Relaxed point defects in In2Si2O7 (P21/c)

Each is one defect in a periodic cell, named by the atoms that it adds and removes. Nearby atoms may have rearranged, and its site needn't be the most stable one. Unless it was free, the lattice is the bulk crystal's, which may come from another functional.

O in place of one In atom (In15O57Si16, charge +1, atomic moments summing to 1.7 μB), loosely relaxed in r2SCAN:
88
Lattice="-8.769 0 -5.3274 0 -10.3435 0 -1.274 0 10.7472" pbc="T T T"
O -8.307 -7.935 -3.85
Si -8.303 -4.014 -3.461
In -6.094 -1.605 -3.155
O -6.368 -7.178 -2.961
O -7.48 -8.085 -2.665
O -9.016 -5.211 -2.648
O -7.293 -3.266 -2.428
O -7.892 -0.699 -2.073
Si -5.205 -6.463 -1.789
O -5.083 -2.174 -1.359
O -4.011 -7.384 -1.233
O -8.884 -7.291 -1.084
O -6.073 -5.665 -0.695
Si -8.697 -1.208 -0.696
Si -3.963 -1.171 -0.74
O -1.294 -5.669 -0.641
In -1.796 -3.613 -0.461
In -6.509 -3.601 -0.442
O -6.406 -8.319 -0.164
O -1.68 -8.422 -0.134
O -4.691 -10.33 0.049
O -7.633 -1.904 0.291
O -2.927 -1.916 0.275
In -2.919 -6.754 0.522
In -7.604 -6.794 0.556
O -3.407 -4.693 0.639
O -8.118 -4.713 0.71
Si -5.455 -9.138 0.822
Si -0.701 -9.195 0.89
O -5.414 -3.032 1.3
O -0.695 -3.041 1.285
O -9.041 -8.208 1.496
O -4.272 -8.208 1.477
Si -8.977 -4.022 1.928
Si -4.253 -4.012 1.872
O -6.312 -9.858 2.042
O -1.499 -9.853 2.119
In -6.797 -1.556 2.226
In -2.087 -1.591 2.207
O -6.825 -7.073 2.549
O -2.089 -7.062 2.466
O -4.972 -5.238 2.614
O -9.716 -5.19 2.756
O -7.954 -3.256 2.937
O -3.241 -3.298 2.924
In -7.907 -8.808 3.205
In -3.223 -8.781 3.222
O -3.634 -0.52 3.304
O -8.427 -0.491 3.398
Si -5.725 -6.343 3.481
Si -1.142 -6.256 3.49
O -1.028 -2.199 3.982
O -5.707 -2.103 3.98
O -4.627 -7.331 4.137
O -9.365 -7.362 4.152
Si -4.541 -1.116 4.535
Si -9.273 -1.143 4.639
O -6.546 -5.57 4.685
O -2.008 -5.603 4.692
In -2.518 -3.588 4.937
In -7.09 -3.535 4.882
O -5.191 -10.142 5.167
O -7.126 -8.426 5.193
O -2.42 -8.437 5.183
O -0.651 -0.007 5.373
O -9.855 -10.25 5.52
O -8.271 -1.934 5.635
O -3.591 -1.865 5.626
In -8.127 -6.619 5.654
In -3.589 -6.781 5.908
O -8.711 -4.669 6.056
O -4.065 -4.745 6.088
Si -6.056 -9.206 6.159
Si -1.401 -9.192 6.203
O -6.045 -3.089 6.682
O -1.373 -3.038 6.667
O -5.007 -8.159 6.854
O -6.767 -10.042 7.312
Si -4.974 -4.133 7.305
O -2.276 -9.894 7.403
In -2.8 -1.615 7.618
O -2.761 -7.099 7.877
O -5.836 -5.387 7.928
O -3.953 -3.399 8.343
In -3.876 -8.811 8.57
O -4.329 -0.511 8.801
Si -1.725 -6.352 8.877
O -1.711 -2.073 9.389

O in place of one In atom (In15O57Si16, charge -1), loosely relaxed in r2SCAN:
88
Lattice="-8.769 0 -5.3274 0 -10.3435 0 -1.274 0 10.7472" pbc="T T T"
O -8.556 -8.038 -3.724
Si -8.309 -4.012 -3.499
In -6.221 -1.529 -3.086
O -6.167 -6.91 -2.953
O -4.221 -5.191 -2.539
O -7.254 -3.399 -2.443
O -8.354 -8.408 -2.324
O -7.864 -0.673 -2.123
Si -5.148 -6.356 -1.886
O -8.777 -7.291 -1.414
O -5.045 -2.178 -1.382
O -4.045 -7.396 -1.254
Si -8.622 -1.196 -0.821
O -1.329 -5.65 -0.65
Si -3.94 -1.176 -0.738
O -5.947 -5.655 -0.613
In -6.458 -3.609 -0.463
In -1.784 -3.593 -0.483
O -1.76 -8.409 -0.207
O -6.508 -8.433 -0.124
O -9.395 -0.053 0.033
O -4.706 -0.03 0.079
O -7.612 -1.932 0.246
O -2.938 -1.953 0.289
In -7.516 -6.791 0.5
In -3.007 -6.756 0.472
O -8.109 -4.766 0.708
O -3.399 -4.69 0.682
Si -5.498 -9.188 0.833
Si -0.827 -9.197 0.844
O -0.648 -2.973 1.242
O -5.398 -3.016 1.312
O -9.02 -8.183 1.435
O -4.345 -8.212 1.468
Si -8.949 -4.066 1.94
Si -4.259 -4.011 1.9
O -1.691 -9.89 2
O -6.307 -9.885 2.1
In -6.824 -1.578 2.217
In -2.042 -1.629 2.226
O -2.222 -7.064 2.44
O -6.83 -7.06 2.564
O -0.427 -5.149 2.554
O -5.03 -5.195 2.664
O -9.678 -5.22 2.79
O -7.919 -3.297 2.941
O -3.232 -3.331 2.954
In -7.933 -8.766 3.221
In -3.322 -8.828 3.215
O -3.643 -0.591 3.275
Si -1.218 -6.252 3.373
O -8.449 -0.461 3.39
Si -5.76 -6.324 3.531
O -1.034 -2.234 4.006
O -5.74 -2.095 4.009
O -4.619 -7.298 4.144
O -9.351 -7.351 4.267
Si -4.54 -1.135 4.531
O -1.901 -5.647 4.707
Si -9.271 -1.111 4.652
O -6.574 -5.61 4.76
In -7.119 -3.56 4.941
In -2.439 -3.58 4.945
O -5.102 -10.069 5.07
O -2.366 -8.434 5.109
O -7.137 -8.492 5.216
O -9.922 -10.225 5.491
O -8.247 -1.88 5.638
O -3.585 -1.862 5.631
In -3.514 -6.762 5.907
In -8.12 -6.716 5.912
O -8.777 -4.68 5.991
Si -5.988 -9.211 6.131
Si -1.361 -9.203 6.141
O -3.997 -4.705 6.085
O -6.042 -3.082 6.697
O -1.33 -3.067 6.693
O -4.934 -8.136 6.784
O -6.531 -10.127 7.3
Si -4.875 -4.021 7.31
O -2.264 -9.856 7.352
In -2.714 -1.55 7.601
O -2.704 -7.108 7.886
O -3.829 -3.24 8.288
In -3.929 -8.784 8.551
Si -1.702 -6.362 8.929
O -4.25 -0.48 8.874
O -1.664 -2.073 9.383

O in place of one In atom (In15O57Si16, charge -3), loosely relaxed in r2SCAN:
88
Lattice="-8.769 0 -5.3274 0 -10.3435 0 -1.274 0 10.7472" pbc="T T T"
O -8.569 -7.937 -3.972
Si -8.367 -4.026 -3.495
In -6.269 -1.543 -3.076
O -6.468 -6.067 -3.012
O -6.072 -7.511 -2.593
O -4.113 -5.3 -2.495
O -7.286 -3.414 -2.453
O -7.873 -0.663 -2.088
Si -5.126 -6.391 -1.805
O -5.085 -2.199 -1.371
O -3.984 -7.398 -1.158
O -8.793 -7.173 -1.175
Si -8.641 -1.198 -0.805
O -1.319 -5.682 -0.696
Si -3.959 -1.212 -0.737
O -5.881 -5.673 -0.521
In -6.509 -3.652 -0.461
In -1.767 -3.628 -0.467
O -1.795 -8.515 -0.251
O -6.485 -8.52 -0.044
O -4.686 -0.092 0.146
O -2.939 -1.989 0.268
O -7.622 -1.928 0.26
In -7.572 -6.858 0.407
In -2.888 -6.807 0.531
O -8.112 -4.729 0.699
O -3.365 -4.73 0.729
Si -0.712 -9.116 0.833
Si -5.453 -9.226 0.9
O -0.658 -2.925 1.244
O -5.412 -3.063 1.297
O -9.026 -8.263 1.47
O -4.292 -8.255 1.507
Si -8.971 -4.033 1.901
Si -4.254 -4.027 1.911
O -1.612 -9.853 2.001
O -6.251 -9.934 2.176
In -6.82 -1.615 2.229
In -2.027 -1.571 2.205
O -6.817 -7.059 2.502
O -2.197 -7.05 2.528
O -0.543 -5.084 2.579
O -5.015 -5.161 2.763
O -7.949 -3.31 2.948
O -3.257 -3.253 2.925
In -7.896 -8.783 3.199
In -3.209 -8.813 3.216
O -3.628 -0.56 3.315
O -8.45 -0.49 3.373
Si -5.797 -6.337 3.531
Si -1.129 -6.28 3.492
O -1.043 -2.23 3.996
O -5.735 -2.141 4.011
O -9.346 -7.34 4.058
O -4.673 -7.334 4.142
Si -4.565 -1.135 4.529
Si -9.274 -1.135 4.64
O -6.674 -5.664 4.745
O -2.047 -5.592 4.691
In -2.477 -3.565 4.91
In -7.16 -3.627 4.962
O -5.204 -10.121 5.091
O -7.184 -8.476 5.232
O -2.42 -8.47 5.166
O -0.687 -0.093 5.382
O -9.931 -10.281 5.478
O -8.228 -1.893 5.62
O -3.623 -1.864 5.642
In -8.389 -6.794 5.88
In -3.559 -6.746 5.859
O -8.916 -4.644 5.917
Si -6.045 -9.213 6.146
O -4.063 -4.692 6.078
Si -1.388 -9.229 6.171
O -1.339 -3.011 6.659
O -4.962 -8.163 6.787
O -6.113 -3.164 6.755
O -6.585 -10.137 7.315
Si -4.906 -4.071 7.34
O -2.297 -9.882 7.383
In -2.748 -1.572 7.609
O -2.753 -7.106 7.816
O -1.017 -5.163 8.028
O -3.86 -3.262 8.302
In -3.951 -8.791 8.565
Si -1.734 -6.36 8.826
O -4.311 -0.513 8.849
O -1.661 -2.113 9.368

O in place of one In atom (In15O57Si16, charge -5), loosely relaxed in r2SCAN:
88
Lattice="-8.769 0 -5.3274 0 -10.3435 0 -1.274 0 10.7472" pbc="T T T"
O -8.616 -7.974 -3.943
Si -8.08 -4.282 -3.389
O -5.63 -7.605 -3.295
In -6.273 -1.49 -3.04
O -6.843 -5.585 -2.94
O -7.325 -3.241 -2.354
Si -5.39 -6.411 -2.151
O -7.906 -0.602 -2.053
O -5.032 -2.22 -1.353
O -4.139 -7.386 -1.305
O -8.841 -7.194 -1.184
Si -8.614 -1.199 -0.763
O -1.368 -5.71 -0.7
Si -3.908 -1.253 -0.698
O -5.945 -5.786 -0.631
In -6.451 -3.719 -0.483
In -1.598 -3.654 -0.359
O -1.868 -8.486 -0.252
O -6.522 -8.57 -0.106
O -9.369 -0.1 0.156
O -4.673 -0.128 0.161
O -7.581 -1.961 0.261
O -2.89 -2.026 0.316
In -7.583 -6.883 0.385
In -3.069 -6.795 0.413
O -8.106 -4.752 0.718
O -3.377 -4.721 0.713
Si -0.778 -9.105 0.816
Si -5.483 -9.251 0.854
O -5.404 -3.075 1.296
O -0.517 -3.007 1.33
O -4.344 -8.257 1.466
O -9.024 -8.239 1.501
Si -8.964 -4.048 1.915
Si -4.231 -4.018 1.911
O -1.672 -9.888 1.962
O -6.276 -9.934 2.14
In -6.807 -1.619 2.237
In -1.903 -1.63 2.219
O -2.247 -7.055 2.473
O -6.801 -7.048 2.498
O -0.584 -5.088 2.575
O -4.991 -5.167 2.742
O -7.938 -3.307 2.942
O -3.231 -3.252 2.925
In -7.89 -8.763 3.238
In -3.231 -8.816 3.195
Si -1.167 -6.303 3.448
O -8.455 -0.482 3.364
O -3.655 -0.528 3.404
Si -5.781 -6.327 3.534
O -5.712 -2.16 4.006
O -9.325 -7.318 4.141
O -4.651 -7.329 4.128
O -1.066 -2.191 4.08
Si -9.264 -1.111 4.646
Si -4.637 -1.068 4.614
O -2.072 -5.594 4.661
O -6.614 -5.636 4.753
In -2.51 -3.552 4.93
In -7.168 -3.607 4.976
O -2.357 -8.492 5.14
O -5.412 -10.163 5.2
O -7.219 -8.505 5.208
O -9.999 -10.264 5.435
O -8.191 -1.812 5.631
O -3.651 -1.842 5.687
O -8.951 -4.597 5.757
In -3.507 -6.753 5.863
In -8.34 -6.811 6.06
O -4.037 -4.676 6.097
Si -1.373 -9.235 6.2
Si -6.146 -9.045 6.35
O -4.699 -8.31 6.668
O -6.085 -3.098 6.746
O -1.342 -3.034 6.676
O -2.274 -9.898 7.405
Si -4.913 -4.05 7.35
O -6.505 -10.128 7.487
In -2.765 -1.587 7.644
O -2.707 -7.111 7.833
O -5.531 -5.288 8.134
O -0.998 -5.167 8.066
O -3.85 -3.308 8.355
In -4.012 -8.78 8.569
Si -1.712 -6.37 8.872
O -4.236 -0.531 8.926
O -1.624 -2.124 9.377

O in place of one In atom (In15O57Si16, charge +2, atomic moments summing to 2.6 μB), loosely relaxed in r2SCAN:
88
Lattice="-8.769 0 -5.3274 0 -10.3435 0 -1.274 0 10.7472" pbc="T T T"
O -8.312 -7.929 -3.862
Si -8.296 -4.005 -3.453
In -6.086 -1.586 -3.16
O -6.369 -7.187 -2.985
O -7.488 -8.081 -2.69
O -8.984 -5.208 -2.627
O -7.293 -3.242 -2.422
O -7.913 -0.733 -2.101
Si -5.236 -6.443 -1.811
O -5.071 -2.189 -1.366
O -4.156 -7.461 -1.172
O -8.843 -7.29 -1.076
Si -3.937 -1.202 -0.757
O -6.144 -5.708 -0.706
Si -8.711 -1.228 -0.703
O -1.297 -5.667 -0.636
In -1.773 -3.607 -0.464
In -6.511 -3.599 -0.449
O -6.418 -8.396 -0.092
O -1.705 -8.424 -0.148
O -4.652 -0.002 0.033
O -7.638 -1.906 0.288
O -2.911 -1.924 0.274
In -2.897 -6.736 0.527
In -7.678 -6.724 0.609
O -3.424 -4.694 0.61
O -8.128 -4.673 0.719
Si -5.343 -9.197 0.883
Si -0.711 -9.195 0.872
O -5.419 -3.034 1.289
O -0.691 -3.042 1.29
O -9.015 -8.221 1.493
O -4.238 -8.203 1.495
Si -9.002 -4.003 1.938
Si -4.255 -4.014 1.858
O -6.331 -9.863 1.998
O -1.499 -9.852 2.108
In -6.819 -1.592 2.227
In -2.076 -1.597 2.214
O -6.809 -7.096 2.529
O -2.055 -7.062 2.468
O -4.971 -5.248 2.591
O -3.244 -3.301 2.909
O -7.978 -3.263 2.961
In -7.931 -8.801 3.238
In -3.165 -8.775 3.25
O -3.651 -0.5 3.29
O -8.411 -0.489 3.389
Si -5.715 -6.348 3.471
Si -1.111 -6.258 3.509
O -1.053 -2.219 4
O -5.711 -2.093 3.971
O -9.375 -7.355 4.148
O -4.615 -7.335 4.13
Si -4.548 -1.103 4.53
Si -9.264 -1.139 4.635
O -6.541 -5.571 4.669
O -1.991 -5.607 4.705
In -2.528 -3.591 4.927
In -7.085 -3.532 4.893
O -5.209 -10.133 5.168
O -7.13 -8.407 5.193
O -2.41 -8.427 5.204
O -0.635 -10.332 5.336
O -9.845 -10.226 5.496
In -8.133 -6.6 5.641
O -8.261 -1.92 5.637
O -3.597 -1.856 5.616
In -3.589 -6.773 5.909
O -8.694 -4.658 6.07
O -4.065 -4.74 6.092
Si -6.065 -9.192 6.165
Si -1.388 -9.202 6.202
O -6.043 -3.09 6.692
O -1.38 -3.015 6.663
O -5.018 -8.141 6.868
O -6.789 -10.01 7.324
Si -4.957 -4.119 7.311
O -2.254 -9.898 7.406
In -2.79 -1.615 7.606
O -2.788 -7.104 7.89
O -5.801 -5.38 7.964
O -0.974 -5.199 8.055
O -3.936 -3.388 8.344
In -3.882 -8.826 8.563
O -4.331 -0.522 8.778
Si -1.742 -6.35 8.873
O -1.704 -2.066 9.389

O in place of one In atom (In15O57Si16, charge -2, atomic moments summing to 0.9 μB), loosely relaxed in r2SCAN:
88
Lattice="-8.769 0 -5.3274 0 -10.3435 0 -1.274 0 10.7472" pbc="T T T"
O -8.494 -8.07 -3.941
Si -8.314 -4.04 -3.471
In -6.223 -1.541 -3.066
O -6.126 -6.813 -2.988
O -8.074 -8.654 -2.722
O -4.205 -5.124 -2.428
O -7.234 -3.423 -2.439
O -7.875 -0.734 -2.114
Si -5.144 -6.329 -1.859
O -5.047 -2.169 -1.358
O -4.04 -7.381 -1.249
O -8.867 -7.215 -1.129
Si -8.636 -1.207 -0.802
O -1.316 -5.659 -0.66
Si -3.927 -1.181 -0.716
O -5.947 -5.66 -0.579
In -1.762 -3.606 -0.47
In -6.486 -3.627 -0.447
O -1.776 -8.412 -0.268
O -6.475 -8.469 -0.118
O -4.662 -0.048 0.144
O -2.915 -1.967 0.296
O -7.617 -1.92 0.27
In -7.584 -6.835 0.412
In -2.977 -6.754 0.492
O -8.114 -4.728 0.717
O -3.372 -4.686 0.698
Si -0.832 -9.204 0.77
Si -5.466 -9.183 0.857
O -5.402 -3.022 1.304
O -0.636 -2.982 1.262
O -9.033 -8.234 1.484
O -4.319 -8.189 1.478
O -1.695 -9.888 1.938
Si -8.954 -4.034 1.935
Si -4.249 -3.998 1.897
O -6.274 -9.877 2.134
In -6.802 -1.57 2.22
In -2.016 -1.617 2.235
O -2.138 -7.082 2.452
O -6.838 -7.04 2.513
O -0.415 -5.164 2.599
O -5.002 -5.187 2.673
O -9.715 -5.18 2.772
O -3.253 -3.273 2.946
O -7.921 -3.282 2.953
In -7.916 -8.763 3.211
In -3.255 -8.797 3.203
O -3.612 -0.552 3.315
O -8.44 -0.477 3.376
Si -5.769 -6.325 3.496
Si -1.157 -6.284 3.488
O -1.041 -2.248 4.022
O -5.719 -2.108 4.007
O -4.651 -7.317 4.124
O -9.336 -7.329 4.207
Si -4.537 -1.123 4.535
O -2.087 -5.58 4.646
Si -9.257 -1.142 4.631
O -6.589 -5.608 4.726
In -7.111 -3.569 4.948
In -2.476 -3.563 4.944
O -5.162 -10.107 5.106
O -7.167 -8.502 5.22
O -2.434 -8.461 5.157
O -9.963 -10.278 5.438
O -0.667 -0.068 5.36
O -8.222 -1.87 5.636
O -3.6 -1.856 5.648
In -8.141 -6.711 5.899
In -3.544 -6.739 5.875
O -8.787 -4.677 5.992
Si -6.021 -9.207 6.149
Si -1.378 -9.207 6.149
O -4.052 -4.691 6.123
O -6.062 -3.071 6.726
O -1.338 -3.033 6.69
O -4.959 -8.124 6.772
O -6.566 -10.104 7.338
O -2.279 -9.863 7.371
Si -4.889 -3.996 7.356
In -2.709 -1.545 7.613
O -2.723 -7.088 7.856
O -3.826 -3.209 8.308
In -3.955 -8.775 8.528
Si -1.706 -6.356 8.893
O -4.259 -0.479 8.884
O -1.637 -2.125 9.374

O in place of one In atom (In15O57Si16, charge -4, atomic moments summing to 0.9 μB), loosely relaxed in r2SCAN:
88
Lattice="-8.769 0 -5.3274 0 -10.3435 0 -1.274 0 10.7472" pbc="T T T"
O -8.593 -7.942 -3.935
Si -8.335 -4.061 -3.498
In -6.276 -1.531 -3.077
O -5.806 -7.612 -2.936
O -6.592 -5.669 -2.855
O -7.349 -3.316 -2.436
O -7.866 -0.626 -2.072
Si -5.267 -6.388 -1.957
O -5.08 -2.213 -1.376
O -4.066 -7.392 -1.205
O -8.808 -7.175 -1.175
Si -8.625 -1.197 -0.797
O -1.353 -5.687 -0.686
Si -3.961 -1.224 -0.733
O -5.859 -5.73 -0.489
In -6.494 -3.707 -0.487
In -1.749 -3.637 -0.458
O -1.823 -8.492 -0.244
O -6.513 -8.533 -0.068
O -9.4 -0.096 0.106
O -4.711 -0.107 0.138
O -7.61 -1.964 0.243
O -2.945 -2 0.276
In -7.572 -6.857 0.408
In -2.991 -6.797 0.485
O -8.128 -4.74 0.71
O -3.374 -4.719 0.743
Si -0.735 -9.097 0.831
Si -5.484 -9.236 0.883
O -0.652 -2.941 1.249
O -5.422 -3.07 1.293
O -4.324 -8.27 1.499
O -9.031 -8.245 1.497
Si -8.982 -4.047 1.916
Si -4.263 -4.022 1.922
O -1.628 -9.861 1.987
O -6.284 -9.939 2.156
In -6.835 -1.621 2.22
In -2.008 -1.583 2.196
O -6.808 -7.052 2.521
O -2.219 -7.05 2.501
O -0.565 -5.075 2.578
O -5.022 -5.152 2.779
O -3.259 -3.253 2.935
O -7.958 -3.313 2.952
In -7.914 -8.751 3.243
In -3.219 -8.816 3.206
O -3.626 -0.576 3.288
O -8.457 -0.479 3.373
Si -1.141 -6.293 3.467
Si -5.79 -6.335 3.558
O -5.735 -2.165 3.994
O -1.056 -2.199 4.012
O -4.646 -7.325 4.145
O -9.302 -7.302 4.169
Si -4.567 -1.149 4.501
Si -9.282 -1.12 4.639
O -2.051 -5.598 4.677
O -6.636 -5.668 4.792
In -2.476 -3.569 4.915
O -5.221 -10.126 5.012
In -7.182 -3.642 4.975
O -2.385 -8.489 5.149
O -7.162 -8.501 5.226
O -9.949 -10.261 5.467
O -8.232 -1.875 5.618
O -3.625 -1.854 5.631
In -3.512 -6.752 5.879
O -8.956 -4.633 5.855
Si -6.01 -9.226 6.126
In -8.282 -6.819 6.127
O -4.034 -4.69 6.089
Si -1.375 -9.233 6.188
O -4.83 -8.255 6.713
O -6.102 -3.156 6.743
O -1.347 -3.022 6.668
O -6.486 -10.207 7.28
Si -4.908 -4.08 7.342
O -2.291 -9.891 7.387
In -2.765 -1.567 7.614
O -2.709 -7.126 7.852
O -1.018 -5.172 8.057
O -5.391 -5.31 8.233
O -3.865 -3.259 8.308
In -4 -8.766 8.583
Si -1.706 -6.374 8.889
O -4.297 -0.508 8.879
O -1.666 -2.104 9.37

Si in place of one O atom (In16O55Si17, charge +2), loosely relaxed in r2SCAN:
88
Lattice="-8.769 0 -5.3274 0 -10.3435 0 -1.274 0 10.7472" pbc="T T T"
O -8.765 -0.02 -5.306
Si -8.054 -3.326 -4.255
O -8.368 -8.18 -3.917
O -5.683 -9.811 -3.366
In -6.015 -1.474 -3.137
O -6.188 -7.002 -2.868
O -4.435 -5.106 -2.532
O -9.099 -4.973 -2.363
In -7.284 -8.724 -2.166
Si -8.226 -3.638 -2.026
O -7.685 -0.492 -1.982
Si -5.138 -6.36 -1.794
O -5.094 -2.157 -1.421
O -3.979 -7.37 -1.277
O -8.698 -7.31 -1.212
Si -3.973 -1.13 -0.817
O -1.378 -5.687 -0.651
Si -8.517 -1.131 -0.724
In -1.987 -3.671 -0.598
O -5.921 -5.778 -0.481
In -6.399 -3.672 -0.29
O -6.486 -8.49 -0.191
O -1.776 -8.472 -0.203
O -4.701 -0.003 0.044
O -2.983 -1.922 0.18
O -7.548 -1.74 0.384
In -7.597 -6.79 0.549
In -2.925 -6.772 0.5
O -3.445 -4.725 0.732
Si -0.735 -9.176 0.813
O -8.119 -4.782 0.848
Si -5.442 -9.172 0.851
O -0.847 -2.974 1.027
O -8.951 -8.347 1.404
O -4.29 -8.181 1.441
O -5.35 -3.005 1.377
Si -9 -3.999 1.966
Si -4.226 -4.018 1.976
O -1.566 -9.884 2.053
O -6.266 -9.823 2.113
In -2.173 -1.551 2.106
In -6.769 -1.513 2.275
O -6.767 -7.07 2.501
O -2.042 -6.996 2.472
O -5.005 -5.095 2.889
O -3.14 -3.261 2.954
O -7.953 -3.222 2.958
In -7.926 -8.752 3.215
In -3.168 -8.75 3.176
O -3.684 -0.481 3.347
Si -5.729 -6.395 3.539
O -8.339 -0.482 3.496
Si -1.076 -6.302 3.573
O -0.579 -2.412 3.832
O -5.679 -2.149 3.986
O -4.59 -7.387 4.11
O -9.332 -7.284 4.132
Si -9.368 -1.147 4.542
Si -4.545 -1.138 4.572
In -6.907 -3.724 4.718
O -6.571 -5.761 4.803
O -1.984 -5.698 4.806
In -2.541 -3.699 4.979
O -2.405 -8.457 5.153
O -7.109 -8.428 5.158
O -0.836 -0.128 5.195
O -5.318 -0.013 5.413
O -3.539 -1.921 5.574
O -8.73 -4.613 5.745
O -8.492 -2.06 5.694
In -3.563 -6.792 5.898
In -8.258 -6.729 5.892
Si -1.39 -9.249 6.134
O -4.172 -4.731 6.054
Si -6.069 -9.145 6.165
O -6.161 -3.051 6.636
O -1.311 -3.003 6.564
O -4.953 -8.17 6.811
Si -4.998 -4.024 7.279
O -2.224 -9.897 7.388
In -2.76 -1.565 7.53
O -2.701 -7.096 7.834
O -1.092 -5.045 8.15
O -3.936 -3.229 8.21
In -3.845 -8.771 8.559
O -4.411 -0.462 8.689
Si -1.737 -6.316 8.885
O -1.695 -2.14 9.248

Si in place of one O atom (In16O55Si17, charge +4), loosely relaxed in r2SCAN:
88
Lattice="-8.769 0 -5.3274 0 -10.3435 0 -1.274 0 10.7472" pbc="T T T"
O -8.311 -8.25 -3.886
O -5.601 -9.843 -3.233
In -6.095 -1.559 -3.143
O -6.091 -6.939 -2.888
Si -8.756 -3.542 -2.673
O -4.185 -5.025 -2.351
O -7.193 -3.335 -2.43
In -7.214 -8.74 -2.135
O -7.739 -0.458 -2.022
Si -5.076 -6.315 -1.785
O -4.92 -2.227 -1.432
O -8.647 -7.295 -1.219
O -3.964 -7.344 -1.202
In -2.801 -3.882 -0.788
Si -8.56 -1.184 -0.833
Si -3.885 -1.126 -0.805
O -5.898 -5.674 -0.535
In -6.391 -3.618 -0.446
O -6.436 -8.452 -0.181
O -1.724 -8.307 -0.143
O -4.668 -0.064 0.087
O -2.868 -1.996 0.164
O -7.555 -1.902 0.199
In -7.595 -6.742 0.55
O -8.069 -4.645 0.459
In -3.085 -6.959 0.692
Si -0.742 -9.167 0.837
O -3.482 -4.902 0.838
Si -5.482 -9.246 0.858
O -0.51 -3.165 1.144
O -5.292 -3.026 1.285
O -8.95 -8.321 1.414
O -4.374 -8.297 1.569
Si -8.883 -3.995 1.712
O -1.635 -9.88 2.025
Si -4.296 -4.055 2.034
O -6.356 -9.909 2.057
In -2.336 -1.485 2.133
In -6.789 -1.582 2.197
O -9.521 -5.303 2.406
O -6.809 -7.045 2.537
O -2.091 -7.106 2.566
O -7.877 -3.287 2.767
O -0.465 -5.034 2.875
O -3.135 -3.31 2.916
O -5.086 -5.083 2.956
In -7.908 -8.783 3.205
In -3.247 -8.796 3.311
O -8.475 -0.479 3.34
O -3.765 -0.506 3.38
Si -5.814 -6.364 3.633
Si -1.093 -6.352 3.606
O -0.734 -2.375 3.646
O -5.72 -2.213 3.956
O -4.661 -7.356 4.191
O -9.348 -7.204 4.204
Si -4.61 -1.217 4.603
Si -9.229 -1.07 4.638
O -1.968 -5.731 4.849
In -7.171 -3.607 4.815
O -6.718 -5.709 4.862
In -2.583 -3.741 4.964
O -7.092 -8.538 5.198
O -2.378 -8.477 5.2
Si -9.815 -3.732 5.151
O -0.808 -0.205 5.254
O -5.313 -0.072 5.463
O -3.553 -1.974 5.577
O -8.197 -1.736 5.68
In -8.182 -6.869 5.915
In -3.539 -6.826 5.946
O -4.2 -4.807 5.988
Si -1.341 -9.286 6.149
Si -6.035 -9.217 6.249
O -1.312 -3.005 6.535
O -6.151 -3.112 6.628
O -4.901 -8.219 6.864
Si -4.952 -4.016 7.177
O -2.192 -9.89 7.421
In -2.652 -1.559 7.53
O -2.799 -6.881 8.017
O -3.813 -3.218 8.052
In -3.771 -8.734 8.619
Si -1.571 -6.174 8.783
O -4.249 -0.446 8.784
O -1.432 -2.376 9.494
O -2.144 -4.968 9.921
O -1.424 -10.337 10.64

Si in place of one O atom (In16O55Si17, charge +6), loosely relaxed in r2SCAN:
88
Lattice="-8.769 0 -5.3274 0 -10.3435 0 -1.274 0 10.7472" pbc="T T T"
O -8.237 -8.416 -3.969
Si -8.299 -4.027 -3.5
O -5.553 -9.849 -3.309
In -6.168 -1.552 -3.071
O -6.173 -7.041 -2.86
O -4.323 -5.106 -2.502
O -7.282 -3.279 -2.475
In -7.233 -8.778 -2.072
O -7.782 -0.44 -1.857
Si -5.255 -6.21 -1.82
O -5.049 -2.09 -1.347
O -8.672 -7.307 -1.24
O -4.179 -7.274 -1.156
Si -3.846 -1.145 -0.836
Si -8.669 -1.171 -0.676
O -1.338 -5.885 -0.558
O -6.143 -5.551 -0.621
In -6.527 -3.521 -0.451
In -1.902 -3.736 -0.365
O -4.498 -10.061 -0.343
O -1.604 -8.889 -0.203
O -6.451 -8.325 -0.152
O -2.843 -1.834 0.228
O -7.616 -1.907 0.331
In -3.049 -6.68 0.493
In -7.67 -6.606 0.553
Si -5.288 -9.066 0.682
O -3.442 -4.696 0.707
O -0.594 -3.009 1.089
O -8.034 -4.556 1.165
O -5.322 -3.017 1.257
Si -1.037 -8.709 1.399
O -8.954 -8.16 1.427
O -4.13 -8.183 1.431
O -5.992 -9.852 1.923
Si -4.245 -3.996 1.964
In -6.47 -1.522 2.073
O -1.733 -7.335 2.16
Si -9.174 -4.026 2.201
In -2.008 -1.621 2.215
O -1.646 -9.872 2.304
O -6.732 -7.055 2.433
O -0.404 -5.128 2.612
O -4.98 -5.15 2.778
O -3.154 -3.294 2.917
In -7.607 -8.856 2.954
O -3.852 -0.679 3.243
O -8.025 -0.569 3.156
In -3.455 -8.99 3.352
Si -1.015 -6.371 3.401
Si -5.743 -6.346 3.5
O -8.752 -3.021 3.522
O -5.782 -2.37 3.945
O -9.708 -7.914 3.984
O -0.963 -2.214 3.984
O -4.638 -7.393 4.079
Si -8.762 -1.477 4.27
O -2.068 -5.786 4.496
Si -4.659 -1.322 4.521
O -6.639 -5.737 4.736
In -2.385 -3.683 4.872
O -7.29 -8.558 5.047
In -6.996 -3.707 5.15
O -5.405 -0.057 5.21
O -2.495 -8.567 5.274
O -3.575 -1.953 5.543
O -0.765 -0.151 5.582
O -8.056 -1.826 5.653
In -8.17 -6.817 5.923
In -3.586 -6.786 5.868
Si -6.194 -9.263 6.02
O -8.687 -4.79 6.083
Si -1.339 -9.154 6.239
O -3.959 -4.735 6.163
O -5.134 -8.163 6.583
O -1.482 -3.08 6.764
O -5.888 -2.979 6.778
Si -4.79 -4.014 7.386
In -2.836 -1.55 7.415
O -2.032 -9.76 7.735
O -3.047 -7.247 7.92
O -1.029 -5.407 8.165
O -3.721 -3.259 8.415
In -4.697 -8.805 8.475
O -4.222 -0.499 8.642
Si -1.931 -6.551 8.85
Si -1.775 -9.381 9.375
O -1.333 -0.538 9.881
